Relaxed structures: Sr3CoPtO6

In Sr3CoPtO6, one Pt atom in 4 was replaced by Al or Ga. All runs used one cell of 44 atoms, in which the atoms and the lattice relaxed.

Al substituting for Pt in Sr3CoPtO6 (R-3c), 1 in 4, spin-polarized, relaxed in r2SCAN:
{"group": "R-3", "cell": {"a": 9.587, "c": 22.146}, "sites": [["Al", "3a", 0, 0, 0], ["Co", "6c", 0, 0, 0.1185], ["Co", "6c", 0, 0, 0.3739], ["O", "18f", 0.0176, 0.8505, 0.0539], ["O", "18f", 0.019, 0.8486, 0.5583], ["O", "18f", 0.02, 0.1701, 0.8102], ["O", "18f", 0.0204, 0.1707, 0.3071], ["Pt", "3b", 0, 0, 0.5], ["Pt", "6c", 0, 0, 0.248], ["Sr", "18f", 0.0009, 0.6384, 0.1237], ["Sr", "18f", 0.0028, 0.6355, 0.6252]]}

Al substituting for Pt in Sr3CoPtO6 (R-3c), 1 in 4, spin-polarized, relaxed in PBEsol:
{"group": "R-3", "cell": {"a": 9.503, "c": 22.113}, "sites": [["Al", "3a", 0, 0, 0], ["Co", "6c", 0, 0, 0.1184], ["Co", "6c", 0, 0, 0.3739], ["O", "18f", 0.0173, 0.849, 0.0539], ["O", "18f", 0.0181, 0.8479, 0.5584], ["O", "18f", 0.0196, 0.1701, 0.8102], ["O", "18f", 0.0199, 0.1706, 0.3071], ["Pt", "3b", 0, 0, 0.5], ["Pt", "6c", 0, 0, 0.248], ["Sr", "18f", 0.001, 0.6394, 0.1238], ["Sr", "18f", 0.0029, 0.6366, 0.6253]]}

Ga substituting for Pt in Sr3CoPtO6 (R-3c), 1 in 4, spin-polarized, relaxed in r2SCAN:
{"group": "R-3", "cell": {"a": 9.597, "c": 22.223}, "sites": [["Co", "6c", 0, 0, 0.1198], ["Co", "6c", 0, 0, 0.3742], ["Ga", "3a", 0, 0, 0], ["O", "18f", 0.0183, 0.8485, 0.5583], ["O", "18f", 0.0188, 0.8474, 0.0562], ["O", "18f", 0.0204, 0.1703, 0.8094], ["O", "18f", 0.0206, 0.1706, 0.3075], ["Pt", "3b", 0, 0, 0.5], ["Pt", "6c", 0, 0, 0.2486], ["Sr", "18f", 0.0002, 0.6367, 0.1245], ["Sr", "18f", 0.0025, 0.6356, 0.6253]]}

Ga substituting for Pt in Sr3CoPtO6 (R-3c), 1 in 4, spin-polarized, relaxed in PBEsol:
{"group": "R-3", "cell": {"a": 9.513, "c": 22.192}, "sites": [["Co", "6c", 0, 0, 0.1197], ["Co", "6c", 0, 0, 0.3742], ["Ga", "3a", 0, 0, 0], ["O", "18f", 0.0176, 0.8479, 0.5583], ["O", "18f", 0.0184, 0.8458, 0.0563], ["O", "18f", 0.02, 0.1703, 0.8094], ["O", "18f", 0.0202, 0.1705, 0.3075], ["Pt", "3b", 0, 0, 0.5], ["Pt", "6c", 0, 0, 0.2486], ["Sr", "18f", 0.0002, 0.6374, 0.1246], ["Sr", "18f", 0.0027, 0.6367, 0.6253]]}
